Relaxed structures from a DFT study of Te on Si's site at the quadruple Shockley stacking fault (4,4) on (0001) in SiC (P63mc); 4H polytype

They can include metastable forms, forms that only their symmetry keeps from distorting, and reference structures, such as a clean host or a free molecule. Many lattices were held, and may come from another functional. Learned potentials proposed many of the starting structures, and made any amorphous part.

A periodic cell with the fault and a point defect at one site (144 C, 143 Si and 1 Te atoms), relaxed in r2SCAN:
288
Lattice="9.2277 -5.3276 0 0 10.6552 0 0 0 30.1986" pbc="T T T"
Si 4.613 -2.664 0.006
Si 7.689 -2.664 0.006
Si -0.001 0 0.006
Si 3.075 0 0.006
Si 6.151 0 0.006
Si 1.537 2.664 0.007
Si 4.613 2.664 0.006
Si 7.689 2.664 0.006
Si -0.001 5.328 0.006
Si 3.075 5.328 0.006
Si 6.151 5.328 0.006
Si 1.537 7.992 0.006
C 4.613 -2.664 1.897
C 7.689 -2.664 1.898
C -0.001 0 1.898
C 3.075 0 1.898
C 6.151 0 1.897
C 1.537 2.664 1.898
C 4.613 2.664 1.898
C 7.689 2.664 1.897
C -0.001 5.328 1.897
C 3.075 5.328 1.897
C 6.151 5.327 1.897
C 1.537 7.992 1.898
Si 6.151 -3.552 2.522
Si 1.537 -0.887 2.523
Si 4.614 -0.888 2.522
Si 7.69 -0.888 2.522
Si 0 1.776 2.523
Si 3.075 1.776 2.523
Si 6.151 1.775 2.522
Si 9.227 1.776 2.522
Si 1.537 4.44 2.522
Si 4.613 4.44 2.522
Si 7.689 4.439 2.522
Si 3.076 7.104 2.522
C 1.538 -0.887 4.409
C 4.614 -0.889 4.406
C 7.69 -0.888 4.407
C 0 1.776 4.409
C 3.075 1.776 4.409
C 6.151 1.775 4.407
C 9.227 1.777 4.407
C 1.538 4.441 4.406
C 4.613 4.44 4.407
C 7.688 4.439 4.406
C 3.076 7.104 4.407
C 6.152 7.102 4.407
Si 3.076 -1.775 5.039
Si 6.154 -1.777 5.037
Si 1.538 0.888 5.044
Si 4.614 0.887 5.039
Si 7.689 0.888 5.04
Si 0 3.552 5.039
Si 3.075 3.552 5.039
Si 6.149 3.55 5.037
Si 9.227 3.552 5.039
Si 1.538 6.218 5.037
Si 4.613 6.215 5.04
Si 7.689 6.215 5.039
C 3.079 -1.775 6.93
C 6.158 -1.779 6.927
C 1.538 0.888 6.94
C 4.614 0.885 6.93
C 7.69 0.888 6.933
C 6.146 3.548 6.927
C 0.003 3.554 6.93
C 3.073 3.554 6.93
C 9.225 3.553 6.93
C 1.538 6.222 6.927
C 4.614 6.216 6.933
C 7.69 6.212 6.93
Si 7.682 4.435 7.55
Si 6.155 -3.553 7.557
Si 9.223 -3.549 7.558
Si 4.622 -0.893 7.55
Si 7.693 -0.89 7.557
Si 3.081 1.779 7.558
Si 6.149 1.774 7.557
Si 1.538 4.449 7.55
Si 4.611 4.438 7.557
Si 0 7.107 7.557
Si 3.076 7.107 7.557
Si 1.538 9.761 7.558
C 9.215 -3.544 9.45
C 4.63 -0.897 9.429
C 7.695 -0.888 9.444
C 3.089 1.783 9.45
C 6.15 1.772 9.445
C 9.226 1.78 9.445
C 4.61 4.439 9.445
C 7.675 4.431 9.429
C 1.538 4.457 9.429
C 3.079 7.107 9.444
C 6.155 7.1 9.445
C 1.538 9.752 9.45
Si 3.088 -0.007 10.047
Si 1.538 2.677 10.047
Si 9.217 5.321 10.046
Si 7.685 -2.661 10.07
Si 6.161 -0.003 10.067
Si 9.226 0.008 10.067
Si 4.619 2.667 10.07
Si 7.684 2.658 10.067
Si 3.078 5.336 10.067
Si 6.144 5.325 10.067
Si 1.539 7.985 10.07
Si 4.621 7.985 10.067
C 7.699 -2.669 11.97
C 3.314 -0.139 11.952
C 6.19 -0.011 11.956
C 9.219 0.037 11.956
C 7.663 2.637 11.957
C 4.605 2.658 11.97
C 1.537 2.938 11.952
C 8.993 5.191 11.951
C 6.116 5.316 11.957
C 3.086 5.365 11.956
C 1.539 8.001 11.97
C 4.643 7.963 11.957
Te 1.539 0.888 12.255
Si 6.154 -1.778 12.591
Si 9.19 -1.702 12.614
Si 4.697 0.882 12.615
Si 7.691 0.888 12.584
Si 6.15 3.55 12.591
Si 9.184 3.482 12.615
Si 3.114 3.626 12.615
Si 1.538 6.218 12.591
Si 4.615 6.215 12.584
Si 7.608 6.211 12.614
Si 3.122 8.809 12.615
C 6.152 -1.776 14.48
C 9.221 -1.768 14.488
C 1.539 0.887 14.505
C 4.625 0.889 14.488
C 7.69 0.887 14.479
C 9.225 3.541 14.488
C 3.083 3.559 14.488
C 6.153 3.551 14.48
C 1.538 6.214 14.48
C 4.614 6.214 14.479
C 7.68 6.216 14.488
C 3.08 8.868 14.488
Si 6.146 -3.548 15.12
Si 9.215 -3.545 15.108
Si 4.616 -0.89 15.111
Si 7.683 -0.885 15.12
Si 3.09 1.783 15.108
Si 6.159 1.779 15.12
Si 1.539 4.441 15.111
Si 4.622 4.442 15.12
Si 7.688 4.438 15.111
Si 0.001 7.095 15.12
Si 3.076 7.094 15.12
Si 1.539 9.751 15.108
C 6.149 -3.551 17.009
C 9.226 -3.552 17.001
C 4.614 -0.889 17.004
C 7.687 -0.887 17.009
C 3.078 1.776 17.001
C 6.155 1.776 17.009
C 1.538 4.438 17.004
C 4.617 4.44 17.009
C 7.69 4.439 17.004
C 0 7.099 17.009
C 3.076 7.099 17.009
C 1.538 9.764 17.001
Si 6.15 -1.776 17.633
Si 1.538 0.887 17.625
Si 4.615 0.887 17.63
Si 7.69 0.887 17.635
Si 0 3.552 17.629
Si 3.077 3.552 17.63
Si 6.154 3.552 17.633
Si 1.538 6.212 17.633
Si 4.614 6.215 17.635
Si 7.689 6.215 17.63
Si 0 8.877 17.63
Si 3.077 8.877 17.63
C 7.69 -4.44 19.515
C 3.076 -1.777 19.515
C 6.151 -1.776 19.517
C 1.538 0.887 19.512
C 4.613 0.887 19.515
C 7.69 0.887 19.519
C 0 3.551 19.515
C 3.076 3.551 19.515
C 6.152 3.551 19.518
C 1.538 6.214 19.518
C 4.614 6.215 19.519
C 0 8.879 19.515
Si 4.613 -2.664 20.144
Si 7.689 -2.665 20.143
Si 0 0 20.142
Si 3.075 0 20.142
Si 6.151 -0.001 20.144
Si 1.538 2.663 20.142
Si 4.614 2.663 20.143
Si 7.69 2.663 20.144
Si 0 5.326 20.144
Si 3.076 5.326 20.144
Si 6.152 5.327 20.144
Si 1.538 7.99 20.143
C 4.613 -2.664 22.03
C 7.689 -2.664 22.029
C 0 0 22.028
C 3.075 0 22.028
C 6.151 0 22.029
C 1.537 2.663 22.028
C 4.613 2.664 22.029
C 7.69 2.664 22.03
C -0.001 5.327 22.03
C 3.075 5.327 22.03
C 6.152 5.328 22.03
C 1.537 7.991 22.029
Si 6.151 -3.552 22.655
Si 1.537 -0.888 22.655
Si 4.613 -0.888 22.655
Si 7.689 -0.888 22.655
Si -0.001 1.776 22.655
Si 3.075 1.776 22.655
Si 6.151 1.776 22.656
Si 1.537 4.439 22.655
Si 4.613 4.439 22.656
Si 7.69 4.44 22.655
Si 0 7.103 22.655
Si 3.075 7.103 22.656
C 6.151 -3.552 24.541
C 1.537 -0.888 24.54
C 4.613 -0.888 24.54
C 7.689 -0.888 24.541
C 0 1.776 24.54
C 3.075 1.776 24.54
C 6.151 1.776 24.541
C 1.537 4.439 24.541
C 4.614 4.44 24.541
C 7.69 4.44 24.541
C 0 7.103 24.541
C 3.075 7.104 24.541
Si 7.689 -4.44 25.172
Si 3.075 -1.776 25.172
Si 6.151 -1.776 25.172
Si 1.538 0.888 25.172
Si 4.613 0.888 25.172
Si 7.689 0.888 25.172
Si -0.001 3.552 25.172
Si 3.076 3.552 25.172
Si 6.152 3.552 25.172
Si 1.538 6.215 25.172
Si 4.613 6.216 25.172
Si 0 8.879 25.172
C 7.689 -4.439 27.063
C 3.075 -1.776 27.063
C 6.151 -1.776 27.063
C 1.538 0.888 27.063
C 4.613 0.888 27.063
C 7.689 0.888 27.063
C 0 3.552 27.063
C 3.076 3.552 27.063
C 6.152 3.552 27.063
C 1.538 6.215 27.063
C 4.613 6.216 27.063
C 0 8.88 27.063
Si 6.151 -3.552 27.688
Si 1.538 -0.888 27.688
Si 4.613 -0.888 27.688
Si 7.689 -0.888 27.688
Si 0 1.776 27.688
Si 3.075 1.776 27.688
Si 6.151 1.776 27.688
Si 1.537 4.44 27.688
Si 4.614 4.44 27.688
Si 7.69 4.44 27.688
Si 0 7.104 27.688
Si 3.075 7.104 27.688
C 6.151 -3.552 29.572
C 1.537 -0.888 29.573
C 4.613 -0.888 29.573
C 7.689 -0.888 29.573
C -0.001 1.776 29.573
C 3.075 1.776 29.573
C 6.151 1.776 29.573
C 1.537 4.44 29.573
C 4.613 4.44 29.573
C 7.689 4.44 29.573
C 0 7.104 29.572
C 3.075 7.104 29.572

A periodic cell with the fault and a point defect at one site (144 C, 143 Si and 1 Te atoms), relaxed in r2SCAN:
288
Lattice="9.2277 -5.3276 0 0 10.6552 0 0 0 30.1986" pbc="T T T"
Si 4.615 -2.662 0.003
Si 7.691 -2.662 0.004
Si 0.001 0.001 0.004
Si 3.077 0.001 0.004
Si 6.153 0.002 0.004
Si 1.539 2.665 0.004
Si 4.615 2.665 0.004
Si 7.691 2.665 0.003
Si 0.002 5.329 0.003
Si 3.078 5.329 0.004
Si 6.153 5.329 0.003
Si 1.539 7.993 0.004
C 4.618 -2.661 1.893
C 7.693 -2.662 1.894
C 0.003 0.002 1.895
C 3.079 0.002 1.894
C 6.155 0.003 1.894
C 1.541 2.666 1.894
C 4.617 2.666 1.895
C 7.693 2.666 1.893
C 0.004 5.33 1.893
C 3.08 5.33 1.894
C 6.155 5.329 1.893
C 1.541 7.994 1.894
Si 6.155 -3.55 2.516
Si 1.542 -0.886 2.517
Si 4.618 -0.885 2.517
Si 7.694 -0.885 2.516
Si 0.003 1.778 2.517
Si 3.08 1.778 2.517
Si 6.156 1.779 2.518
Si 1.542 4.442 2.517
Si 4.618 4.442 2.518
Si 7.693 4.442 2.517
Si 0.003 7.106 2.516
Si 3.08 7.106 2.516
C 6.157 -3.551 4.399
C 1.543 -0.885 4.402
C 4.621 -0.885 4.402
C 7.697 -0.884 4.399
C 0.005 1.779 4.402
C 3.082 1.779 4.401
C 6.158 1.78 4.403
C 1.544 4.444 4.402
C 4.62 4.443 4.403
C 7.694 4.442 4.402
C 0.004 7.107 4.399
C 3.083 7.108 4.399
Si 7.695 -4.438 5.031
Si 3.083 -1.773 5.031
Si 6.162 -1.776 5.027
Si 1.544 0.891 5.03
Si 4.621 0.892 5.031
Si 7.696 0.891 5.033
Si 0.006 3.556 5.031
Si 3.083 3.555 5.031
Si 6.158 3.555 5.036
Si 1.544 6.224 5.027
Si 4.62 6.219 5.033
Si 0.004 8.882 5.031
C 7.696 -4.438 6.921
C 3.087 -1.77 6.921
C 6.171 -1.778 6.913
C 1.545 0.892 6.921
C 4.624 0.893 6.922
C 7.699 0.891 6.925
C 0.012 3.558 6.921
C 3.085 3.557 6.922
C 6.16 3.556 6.929
C 1.546 6.232 6.914
C 4.622 6.22 6.925
C 0.005 8.883 6.921
Si 6.162 -3.55 7.55
Si 1.543 -0.886 7.539
Si 4.639 -0.889 7.529
Si 7.702 -0.885 7.549
Si 0.005 1.778 7.539
Si 3.084 1.78 7.543
Si 1.55 4.461 7.529
Si 0.007 7.11 7.55
Si 3.085 7.111 7.549
Si 6.161 1.779 7.552
Si 4.622 4.445 7.552
Si 7.698 4.444 7.552
C 6.165 -3.552 9.438
C 1.544 -0.889 9.425
C 4.655 -0.895 9.401
C 7.706 -0.885 9.437
C 0.003 1.781 9.425
C 3.078 1.776 9.439
C 6.162 1.78 9.439
C 4.623 4.445 9.439
C 7.702 4.446 9.442
C 1.553 4.478 9.401
C 0.007 7.114 9.438
C 3.088 7.114 9.437
Si 3.11 -0.037 9.988
Si 1.524 2.71 9.988
Si 4.63 -2.662 10.064
Si 7.699 -2.658 10.067
Si 0.015 0.008 10.053
Si 6.171 0.004 10.063
Si 4.625 2.669 10.063
Si 7.697 2.671 10.071
Si 0.01 5.339 10.064
Si 3.089 5.341 10.063
Si 6.162 5.329 10.071
Si 1.548 7.995 10.067
C 3.248 -0.182 11.825
C 1.467 2.902 11.825
C 4.617 2.665 11.944
C 7.685 -2.662 11.957
C 6.176 0.002 11.958
C 9.219 0.042 11.958
C 7.692 2.676 11.961
C 3.09 5.346 11.958
C 6.164 5.323 11.961
C 9.216 5.32 11.954
C 1.538 7.985 11.957
C 4.646 7.962 11.958
Si 7.684 -4.429 12.599
Si 6.153 -1.776 12.591
Si 9.169 -1.713 12.574
Si 4.637 0.891 12.589
Si 7.692 0.908 12.588
Si 3.091 3.569 12.589
Si 6.155 3.553 12.583
Si 1.539 6.216 12.591
Si 4.633 6.206 12.588
Si 3.102 8.795 12.574
Si 0.008 8.868 12.599
Te 1.805 1.041 12.69
C 6.142 -1.783 14.48
C 9.217 -1.786 14.474
C 4.606 0.867 14.484
C 7.679 0.883 14.478
C 6.138 3.543 14.478
C 9.214 3.538 14.487
C 3.055 3.554 14.484
C 1.528 6.209 14.48
C 4.605 6.208 14.478
C 7.672 6.209 14.487
C 3.062 8.873 14.474
C 1.462 0.843 14.744
Si 4.607 -0.899 15.118
Si 7.674 -0.89 15.114
Si 3.083 1.779 15.134
Si 6.142 1.765 15.115
Si 9.214 1.762 15.112
Si 1.526 4.437 15.118
Si 4.6 4.435 15.115
Si 7.677 4.432 15.118
Si 3.067 7.09 15.114
Si 6.134 7.097 15.112
Si 9.16 -3.545 15.178
Si 1.511 9.705 15.178
C 4.6 -0.897 17.013
C 7.677 -0.891 17.008
C 3.074 1.774 17.029
C 6.141 1.771 17.009
C 9.216 1.766 17.008
C 1.524 4.431 17.013
C 4.604 4.432 17.009
C 7.682 4.434 17.013
C 3.067 7.093 17.008
C 6.138 7.097 17.008
C 9.199 -3.543 17.05
C 1.532 9.737 17.051
Si 6.141 -1.782 17.635
Si 1.527 0.881 17.641
Si 4.606 0.882 17.641
Si 7.678 0.883 17.634
Si 3.067 3.547 17.642
Si 6.142 3.545 17.635
Si 9.213 3.537 17.65
Si 1.527 6.208 17.635
Si 4.604 6.207 17.634
Si 7.67 6.21 17.65
Si 9.212 -1.771 17.652
Si 3.073 8.862 17.653
C 6.145 -1.782 19.522
C 9.219 -1.775 19.533
C 1.529 0.882 19.527
C 4.608 0.881 19.526
C 7.681 0.883 19.522
C 3.067 3.549 19.526
C 6.143 3.546 19.522
C 9.216 3.544 19.531
C 1.53 6.212 19.522
C 4.606 6.21 19.522
C 7.678 6.209 19.531
C 3.073 8.871 19.533
Si 6.145 -0.006 20.15
Si 4.606 2.659 20.149
Si 3.068 5.324 20.15
Si 7.682 -2.668 20.152
Si 3.069 -0.006 20.152
Si 9.22 -0.001 20.153
Si 1.53 2.66 20.152
Si 7.679 2.658 20.152
Si 6.142 5.321 20.152
Si 9.219 5.322 20.152
Si 1.531 7.986 20.152
Si 4.61 7.984 20.153
C 7.684 -2.667 22.037
C 3.071 -0.003 22.037
C 6.147 -0.004 22.035
C 9.222 -0.001 22.038
C 1.532 2.661 22.037
C 4.608 2.66 22.035
C 7.683 2.66 22.037
C 3.07 5.325 22.035
C 6.145 5.323 22.037
C 9.222 5.324 22.037
C 1.533 7.988 22.037
C 4.61 7.987 22.037
Si 9.223 -3.555 22.661
Si 4.609 -0.891 22.66
Si 7.685 -0.891 22.661
Si 3.071 1.773 22.661
Si 6.146 1.772 22.661
Si 9.222 1.774 22.662
Si 1.533 4.437 22.66
Si 4.608 4.436 22.661
Si 7.684 4.436 22.661
Si 3.071 7.1 22.661
Si 6.147 7.1 22.662
Si 1.533 9.764 22.661
C 9.225 -3.553 24.546
C 4.611 -0.889 24.545
C 7.687 -0.889 24.546
C 3.073 1.774 24.545
C 6.149 1.774 24.545
C 9.225 1.775 24.546
C 1.535 4.438 24.545
C 4.611 4.438 24.545
C 7.687 4.438 24.546
C 3.073 7.102 24.546
C 6.149 7.102 24.546
C 1.535 9.766 24.545
Si 6.149 -1.777 25.175
Si 9.225 -1.777 25.175
Si 1.535 0.887 25.175
Si 4.611 0.887 25.175
Si 7.687 0.887 25.175
Si 3.073 3.55 25.175
Si 6.149 3.551 25.175
Si 9.225 3.551 25.175
Si 1.536 6.214 25.175
Si 4.611 6.214 25.175
Si 7.687 6.214 25.175
Si 3.074 8.878 25.175
C 7.689 -4.439 27.066
C 3.075 -1.776 27.065
C 6.151 -1.776 27.065
C 1.537 0.888 27.065
C 4.613 0.888 27.065
C 7.689 0.888 27.065
C -0.001 3.552 27.065
C 3.075 3.552 27.065
C 6.151 3.552 27.065
C 1.537 6.216 27.065
C 4.613 6.216 27.065
C -0.001 8.88 27.065
Si 6.151 -3.551 27.688
Si 1.538 -0.888 27.688
Si 4.613 -0.887 27.688
Si 7.689 -0.888 27.688
Si 0 1.776 27.688
Si 3.075 1.776 27.688
Si 6.151 1.776 27.688
Si 1.538 4.44 27.688
Si 4.613 4.44 27.688
Si 7.689 4.44 27.688
Si 0 7.104 27.688
Si 3.075 7.104 27.688
C 6.153 -3.551 29.572
C 1.539 -0.887 29.572
C 4.615 -0.886 29.572
C 7.691 -0.887 29.572
C 0.001 1.777 29.572
C 3.077 1.777 29.573
C 6.153 1.777 29.572
C 1.539 4.441 29.572
C 4.615 4.441 29.572
C 7.691 4.441 29.572
C 0.001 7.105 29.572
C 3.077 7.105 29.572

A periodic cell with the fault and a point defect at one site (144 C, 143 Si and 1 Te atoms), relaxed in r2SCAN:
288
Lattice="9.2277 -5.3276 0 0 10.6552 0 0 0 30.1986" pbc="T T T"
Si 4.615 -2.662 0.006
Si 7.691 -2.662 0.006
Si 0.001 0.002 0.006
Si 3.077 0.002 0.006
Si 6.153 0.002 0.006
Si 1.539 2.666 0.006
Si 4.615 2.666 0.006
Si 7.691 2.666 0.006
Si 0.001 5.33 0.006
Si 3.077 5.33 0.006
Si 6.153 5.329 0.006
Si 1.539 7.993 0.006
C 4.617 -2.661 1.897
C 7.692 -2.661 1.897
C 0.002 0.003 1.897
C 3.078 0.003 1.897
C 6.154 0.003 1.897
C 1.54 2.667 1.897
C 4.616 2.667 1.897
C 7.692 2.667 1.897
C 0.002 5.331 1.897
C 3.078 5.331 1.897
C 6.154 5.33 1.897
C 1.54 7.994 1.897
Si 6.155 -3.549 2.521
Si 1.541 -0.885 2.521
Si 4.617 -0.885 2.521
Si 7.693 -0.884 2.521
Si 0.003 1.779 2.521
Si 3.079 1.779 2.521
Si 6.155 1.779 2.521
Si 1.541 4.443 2.521
Si 4.616 4.443 2.521
Si 7.692 4.443 2.521
Si 0.002 7.107 2.521
Si 3.079 7.107 2.521
C 6.156 -3.549 4.406
C 1.542 -0.884 4.406
C 4.619 -0.885 4.406
C 7.695 -0.884 4.405
C 0.004 1.78 4.406
C 3.08 1.78 4.406
C 6.156 1.779 4.405
C 1.542 4.445 4.406
C 4.618 4.444 4.405
C 7.693 4.443 4.406
C 0.004 7.108 4.406
C 3.081 7.108 4.405
Si 7.694 -4.436 5.038
Si 3.081 -1.772 5.037
Si 6.159 -1.773 5.036
Si 1.543 0.892 5.037
Si 4.619 0.892 5.036
Si 7.695 0.892 5.039
Si 0.005 3.557 5.037
Si 3.081 3.557 5.036
Si 6.154 3.555 5.036
Si 1.543 6.222 5.036
Si 4.619 6.22 5.039
Si 0.004 8.884 5.037
C 7.696 -4.436 6.93
C 3.084 -1.77 6.928
C 6.164 -1.773 6.926
C 1.545 0.893 6.93
C 4.622 0.891 6.927
C 7.697 0.893 6.931
C 0.008 3.558 6.928
C 3.082 3.559 6.927
C 6.154 3.554 6.927
C 1.545 6.227 6.926
C 4.621 6.221 6.931
C 0.005 8.885 6.93
Si 1.545 -0.885 7.549
Si 4.629 -0.887 7.544
Si 0.005 1.782 7.549
Si 3.086 1.783 7.546
Si 7.689 4.44 7.547
Si 1.545 4.454 7.544
Si 6.159 -3.547 7.557
Si 7.699 -0.883 7.556
Si 6.158 1.78 7.556
Si 4.619 4.445 7.556
Si 0.006 7.11 7.557
Si 3.083 7.111 7.556
C 6.161 -3.549 9.443
C 1.545 -0.884 9.446
C 4.637 -0.892 9.427
C 7.701 -0.884 9.443
C 0.006 1.781 9.446
C 3.086 1.783 9.44
C 6.156 1.777 9.442
C 4.617 4.445 9.442
C 7.679 4.435 9.432
C 1.545 4.464 9.427
C 0.006 7.112 9.443
C 3.084 7.113 9.443
Si 3.106 -0.005 10.006
Si 1.548 2.694 10.006
Si 9.21 5.318 10.011
Si 4.625 -2.664 10.066
Si 7.691 -2.657 10.069
Si 6.166 0.003 10.067
Si 4.625 2.671 10.068
Si 7.691 2.66 10.068
Si 0.004 5.339 10.066
Si 3.085 5.34 10.067
Si 6.148 5.332 10.068
Si 1.543 7.991 10.069
C 3.227 -0.069 11.904
C 1.553 2.829 11.904
C 9.077 5.242 11.915
C 4.633 -2.67 11.956
C 7.696 -2.664 11.962
C 6.176 -0.005 11.957
C 7.677 2.65 11.958
C 4.618 2.667 11.959
C 0.004 5.348 11.956
C 6.132 5.325 11.958
C 3.082 5.353 11.957
C 1.541 7.999 11.962
Si 6.155 -1.773 12.591
Si 9.188 -1.725 12.599
Te 1.533 0.885 12.565
Si 4.686 0.906 12.597
Si 7.693 0.887 12.588
Si 9.205 3.486 12.602
Si 3.127 3.607 12.597
Si 6.155 3.555 12.591
Si 1.541 6.218 12.591
Si 4.613 6.22 12.588
Si 7.621 6.23 12.602
Si 3.099 8.821 12.599
C 6.148 -1.777 14.48
C 9.225 -1.776 14.481
C 4.612 0.886 14.479
C 7.687 0.886 14.478
C 9.22 3.547 14.483
C 3.072 3.552 14.479
C 6.148 3.55 14.48
C 1.535 6.214 14.48
C 4.61 6.215 14.478
C 7.681 6.213 14.483
C 3.074 8.879 14.481
C 1.528 0.883 14.629
Si 4.613 -0.892 15.114
Si 7.68 -0.885 15.113
Si 3.113 1.798 15.148
Si 6.155 1.777 15.113
Si 9.221 1.764 15.116
Si 1.533 4.442 15.114
Si 4.615 4.443 15.113
Si 7.679 4.434 15.115
Si 3.072 7.095 15.113
Si 6.138 7.105 15.116
Si 1.531 9.713 15.15
Si 9.177 -3.529 15.15
C 9.21 -3.553 17.024
C 4.603 -0.893 17.007
C 7.679 -0.892 17.006
C 3.07 1.773 17.022
C 6.142 1.771 17.006
C 9.217 1.769 17.008
C 1.528 4.434 17.007
C 4.604 4.435 17.006
C 7.68 4.435 17.009
C 3.066 7.098 17.006
C 6.14 7.099 17.008
C 1.527 9.754 17.024
Si 6.143 -1.781 17.634
Si 9.217 -1.773 17.641
Si 1.527 0.882 17.642
Si 4.611 0.881 17.64
Si 7.68 0.883 17.634
Si 6.142 3.547 17.634
Si 9.213 3.542 17.642
Si 3.068 3.554 17.64
Si 1.529 6.211 17.634
Si 4.604 6.211 17.634
Si 7.673 6.209 17.642
Si 3.072 8.87 17.641
C 6.147 -1.778 19.52
C 9.222 -1.777 19.523
C 1.532 0.885 19.523
C 4.609 0.885 19.523
C 7.684 0.885 19.52
C 6.146 3.549 19.519
C 9.221 3.548 19.524
C 3.07 3.55 19.523
C 1.533 6.213 19.52
C 4.608 6.213 19.52
C 7.682 6.212 19.524
C 3.072 8.876 19.523
Si 7.684 -2.666 20.149
Si 3.072 -0.003 20.149
Si 6.148 -0.003 20.149
Si 9.223 -0.001 20.149
Si 1.532 2.663 20.149
Si 4.609 2.661 20.148
Si 7.683 2.66 20.149
Si 3.071 5.326 20.149
Si 6.145 5.324 20.149
Si 9.221 5.324 20.15
Si 1.533 7.988 20.149
Si 4.61 7.988 20.149
C 7.686 -2.665 22.033
C 3.073 -0.002 22.033
C 6.149 -0.002 22.034
C 9.224 -0.001 22.034
C 1.535 2.662 22.034
C 4.61 2.662 22.033
C 7.686 2.662 22.034
C 3.073 5.326 22.034
C 6.148 5.326 22.034
C 9.224 5.326 22.034
C 1.535 7.99 22.033
C 4.611 7.989 22.034
Si 9.225 -3.553 22.659
Si 4.611 -0.89 22.659
Si 7.687 -0.889 22.659
Si 3.073 1.774 22.659
Si 6.149 1.774 22.659
Si 9.225 1.775 22.659
Si 1.535 4.439 22.659
Si 4.611 4.438 22.659
Si 7.686 4.438 22.659
Si 3.073 7.102 22.659
Si 6.149 7.102 22.659
Si 1.535 9.766 22.659
C 9.226 -3.552 24.544
C 4.612 -0.888 24.544
C 7.688 -0.888 24.544
C 3.074 1.775 24.544
C 6.15 1.775 24.544
C 9.226 1.776 24.544
C 1.536 4.439 24.544
C 4.612 4.439 24.544
C 7.688 4.439 24.544
C 3.074 7.103 24.544
C 6.15 7.103 24.544
C 1.537 9.767 24.544
Si 7.688 -4.44 25.174
Si 3.075 -1.776 25.174
Si 6.151 -1.776 25.174
Si 9.226 -1.776 25.174
Si 1.537 0.888 25.174
Si 4.612 0.888 25.174
Si 7.688 0.888 25.174
Si 3.075 3.551 25.174
Si 6.15 3.551 25.175
Si 9.226 3.552 25.174
Si 1.537 6.215 25.174
Si 4.613 6.215 25.174
C 7.689 -4.439 27.065
C 3.076 -1.775 27.065
C 6.151 -1.775 27.065
C 1.538 0.889 27.065
C 4.613 0.889 27.065
C 7.689 0.889 27.065
C 0 3.552 27.065
C 3.075 3.552 27.065
C 6.151 3.552 27.065
C 1.538 6.216 27.065
C 4.613 6.216 27.065
C 0 8.88 27.065
Si 6.152 -3.551 27.689
Si 1.538 -0.887 27.689
Si 4.614 -0.887 27.689
Si 7.69 -0.887 27.689
Si 0 1.777 27.689
Si 3.076 1.777 27.689
Si 6.152 1.777 27.689
Si 1.538 4.44 27.689
Si 4.614 4.44 27.689
Si 7.69 4.441 27.689
Si 0 7.104 27.689
Si 3.076 7.104 27.689
C 6.153 -3.55 29.573
C 1.539 -0.886 29.574
C 4.615 -0.886 29.574
C 7.691 -0.886 29.573
C 0.001 1.778 29.574
C 3.077 1.778 29.574
C 6.153 1.778 29.574
C 1.539 4.441 29.573
C 4.615 4.441 29.574
C 7.691 4.441 29.574
C 0.001 7.105 29.574
C 3.077 7.105 29.574
